Relaxed structures: Pbam Ca2SnO4(101) on I41/amd GdVO4(110)

1 cell of Ca2SnO4(101) on 2 of GdVO4(110), with [10-1] along [001]; the film is strained by +4.6% and −4.5% in the plane and +0.5% along its normal. The learned potential PET-MAD placed the film on the substrate, for up to three pairs of terminations. DFT then relaxed up to 6 Å on each side of the interface, with the rest of the substrate held and the rest of the film rigid, and the same atoms of each slab alone.

The interface (26 Ca, 16 Gd, 116 O, 13 Sn and 16 V atoms), relaxed in r2SCAN+rVV10:
187
Lattice="3.3437 5.3591 0 -8.5894 5.3591 0 0 0 51.84" pbc="T T F"
O -1.327 1.228 6.624
O -1.287 4.131 6.617
O -3.95 6.587 6.624
O -3.91 9.49 6.617
V -1.312 2.681 7.487
V -3.935 8.04 7.487
Gd -5.609 5.36 7.715
Gd 0.358 5.36 7.715
O -2.749 2.307 8.434
O 0.118 3.055 8.444
O -5.372 7.666 8.434
O -2.505 8.414 8.444
O -4.009 4.939 9.189
O 1.958 4.939 9.189
O -7.209 5.785 9.184
O -1.242 5.785 9.184
Gd -4.295 2.68 10.048
Gd 1.672 2.68 10.048
V 0 0.001 10.1
V -2.623 5.36 10.1
O -0.196 1.412 11.021
O -2.422 3.944 11.015
O -2.819 6.771 11.021
O -5.045 9.303 11.015
O -5.412 3.936 11.648
O 0.555 3.936 11.648
O -5.798 6.781 11.646
O 0.168 6.781 11.646
Gd -1.311 2.68 12.574
V -5.606 5.359 12.574
V 0.36 5.359 12.574
Gd -3.934 8.039 12.574
O -6.974 4.925 13.504
O -1.007 4.925 13.504
O -4.239 5.793 13.504
O 1.728 5.793 13.504
O 0.304 2.246 14.174
O -2.927 3.113 14.174
O -2.319 7.605 14.174
O -5.55 8.473 14.174
Gd 0 0 15.105
V -4.295 2.68 15.105
V 1.672 2.68 15.105
Gd -2.623 5.359 15.105
O -4.506 4.098 16.035
O 1.46 4.098 16.035
O -6.706 6.62 16.035
O -0.74 6.62 16.035
O -1.1 1.261 16.705
O -1.523 4.099 16.705
O -3.723 6.62 16.705
O -4.146 9.458 16.705
V -1.311 2.68 17.636
Gd -5.606 5.359 17.636
Gd 0.36 5.359 17.636
V -3.934 8.039 17.636
O -2.679 2.246 18.566
O 0.056 3.113 18.566
O -5.302 7.605 18.566
O -2.567 8.473 18.566
O -3.99 4.925 19.236
O 1.976 4.925 19.236
O -7.222 5.793 19.236
O -1.255 5.793 19.236
V 0 0 20.167
Gd -4.295 2.68 20.167
Gd 1.672 2.68 20.167
V -2.623 5.359 20.167
O -0.222 1.414 21.096
O -2.419 3.932 21.079
O -2.825 6.782 21.086
O -5.002 9.301 21.077
O 0.458 3.932 21.696
O -5.757 6.749 21.756
O 0.025 6.778 21.799
O -5.263 3.942 21.894
Gd -1.429 2.596 22.637
V 0.237 5.308 22.658
Gd -3.807 8.092 22.724
V -5.509 5.415 22.789
O 1.634 5.707 23.507
O -1.053 4.791 23.671
O -6.943 4.99 23.657
O -4.215 5.984 23.727
O -5.705 8.681 23.864
O 0.197 2.09 24.181
O -2.652 2.604 24.709
O -2.159 8.143 24.698
V -6.904 8.011 24.851
Gd 3.212 5.331 25.129
V -4.117 2.691 25.624
O 1.116 3.992 25.815
O -6.2 6.816 25.775
Gd -1.295 4.275 25.898
O -3.591 4.199 26.435
O -1.004 6.525 26.505
O -4.83 9.076 26.65
Ca -3.806 7.032 26.716
O 0.272 1.042 27.211
Ca 1.7 2.933 27.814
Sn -7.011 4.923 27.783
O -2.507 8.644 27.937
O -1.152 3.749 28.06
O -5.525 6.245 28.422
Ca -3.775 4.054 28.715
O 1.308 5.01 28.755
Ca -0.975 1.616 29.075
Sn -0.596 5.429 29.134
O -2.541 5.869 29.344
O -7.602 4.788 29.726
O -0.033 7.357 29.798
O 1.124 2.33 30.045
Ca -2.84 8.031 30.144
Sn -6.18 6.16 30.485
Ca 2.341 4.192 30.694
O -4.946 4.559 30.796
O -0.47 4.911 31.134
O -4.796 7.518 31.266
O -1.234 0.975 31.483
Ca -2.899 5.289 31.646
Sn 0.162 6.795 31.877
Ca -0.123 2.854 32.073
O -1.806 7.227 32.222
O -6.797 6.054 32.5
O -2.56 3.265 32.669
O 1.904 3.624 32.922
Ca -5.385 4.032 33.075
Sn -5.408 7.421 33.293
Ca 3.161 5.449 33.511
O -4.129 5.859 33.665
O 0.329 6.214 33.917
O -4.018 8.807 34.097
O -0.418 2.253 34.347
Ca -2.077 6.605 34.504
Sn -2.377 2.714 34.72
Ca 0.668 4.184 34.935
O -4.338 3.178 35.091
O -5.979 7.344 35.345
O -1.743 4.574 35.524
O 2.721 4.933 35.777
Ca -4.569 5.341 35.93
Sn -4.591 8.73 36.148
Ca 0.635 1.399 36.365
O -3.312 7.168 36.519
O -2.197 2.164 36.771
O -6.544 4.757 36.952
O 0.399 3.562 37.202
Ca -1.261 7.915 37.359
Sn -1.56 4.023 37.575
Ca 1.485 5.493 37.79
O -3.521 4.487 37.946
O -5.163 8.653 38.2
O -0.926 5.883 38.379
O 0.194 0.883 38.632
Ca -3.752 6.65 38.785
Sn -7.118 4.68 39.003
Ca 1.451 2.708 39.22
O -2.495 8.477 39.374
O -1.381 3.473 39.626
O -5.728 6.066 39.806
O 1.217 4.855 40.05
Ca -3.817 3.917 40.245
Sn -0.755 5.307 40.41
Ca -1.022 1.419 40.613
O -2.687 5.792 40.829
O -4.402 9.957 41.026
O -0.052 7.19 41.084
O 0.955 2.174 41.477
Ca -2.956 7.941 41.637
Sn -6.36 5.949 41.852
Ca 2.203 3.994 42.054
O -5.075 4.416 42.27
O -0.475 4.811 42.465
O -4.974 7.376 42.525
O 2.027 6.103 43.049
Sn 0.076 6.773 43.086
Ca -2.966 5.164 43.296
Ca -0.243 2.775 43.501
O -1.825 7.1 43.589
O -7.016 5.976 43.879
O -2.543 3.046 43.978
O 1.754 3.387 44.401
Sn -5.406 7.265 44.544
Ca -5.505 3.761 44.625
Ca 3.119 5.091 44.918
O -4.418 5.655 45.056
O -4.23 8.706 45.294

The strained slab of Pbam Ca2SnO4(101) alone (26 Ca, 52 O and 13 Sn atoms), relaxed in r2SCAN+rVV10:
91
Lattice="3.3437 5.3591 0 -8.5894 5.3591 0 0 0 32" pbc="T T F"
O -4.996 8.782 6.879
O 0.445 1.105 7.09
Ca -3.756 7.038 7.236
Ca 1.523 2.999 7.539
Sn -7.155 4.86 7.608
O -2.391 8.739 7.748
O -1.418 3.706 8.194
O -5.546 6.141 8.265
Ca -3.728 3.98 8.644
O 1.192 5.025 8.551
Ca -0.995 1.589 8.862
Sn -0.702 5.348 9.062
O -2.651 6.014 9.085
O -7.591 4.756 9.616
O -0.164 7.304 9.684
O 1.109 2.347 9.87
Ca -2.823 8.119 10.087
Sn -6.195 6.174 10.293
Ca 2.329 4.179 10.508
O -4.926 4.586 10.667
O -0.573 4.926 11.055
O -4.809 7.523 11.116
O -1.284 0.969 11.313
Ca -2.953 5.337 11.532
Sn 0.126 6.809 11.738
Ca -0.15 2.842 11.9
O -1.848 7.261 12.093
O -6.825 6.072 12.331
O -2.597 3.283 12.519
O 1.867 3.642 12.772
Ca -5.423 4.049 12.925
Sn -5.445 7.439 13.143
Ca 3.124 5.466 13.361
O -4.167 5.877 13.515
O 0.292 6.231 13.767
O -4.055 8.824 13.947
O -0.455 2.271 14.197
Ca -2.115 6.623 14.354
Sn -2.415 2.731 14.57
Ca 0.63 4.201 14.785
O -4.375 3.196 14.941
O -6.017 7.362 15.195
O -1.78 4.592 15.374
O 2.684 4.951 15.627
Ca -4.606 5.358 15.78
Sn -4.628 8.748 15.998
Ca 0.597 1.416 16.215
O -3.35 7.186 16.369
O -2.235 2.181 16.621
O -6.582 4.774 16.802
O 0.362 3.58 17.052
Ca -1.298 7.932 17.209
Sn -1.598 4.04 17.425
Ca 1.447 5.51 17.64
O -3.558 4.505 17.796
O -5.2 8.671 18.049
O -0.964 5.901 18.229
O 0.157 0.901 18.482
Ca -3.789 6.668 18.635
Sn -7.155 4.698 18.853
Ca 1.414 2.725 19.07
O -2.533 8.495 19.224
O -1.418 3.49 19.476
O -5.765 6.083 19.656
O 1.18 4.873 19.899
Ca -3.855 3.934 20.095
Sn -0.793 5.324 20.26
Ca -1.059 1.437 20.463
O -2.725 5.809 20.679
O -0.09 7.208 20.934
O -4.44 9.975 20.876
O 0.917 2.192 21.327
Ca -2.994 7.959 21.487
Sn -6.397 5.966 21.702
Ca 2.166 4.011 21.904
O -5.113 4.434 22.12
O -0.513 4.829 22.315
O -5.011 7.393 22.375
O 1.99 6.121 22.899
Sn 0.039 6.79 22.936
Ca -3.004 5.181 23.146
Ca -0.281 2.792 23.351
O -1.862 7.117 23.439
O -7.054 5.993 23.729
O -2.581 3.064 23.828
O 1.716 3.405 24.251
Sn -5.444 7.283 24.394
Ca -5.542 3.778 24.475
Ca 3.081 5.109 24.768
O -4.456 5.672 24.906
O -4.268 8.724 25.144
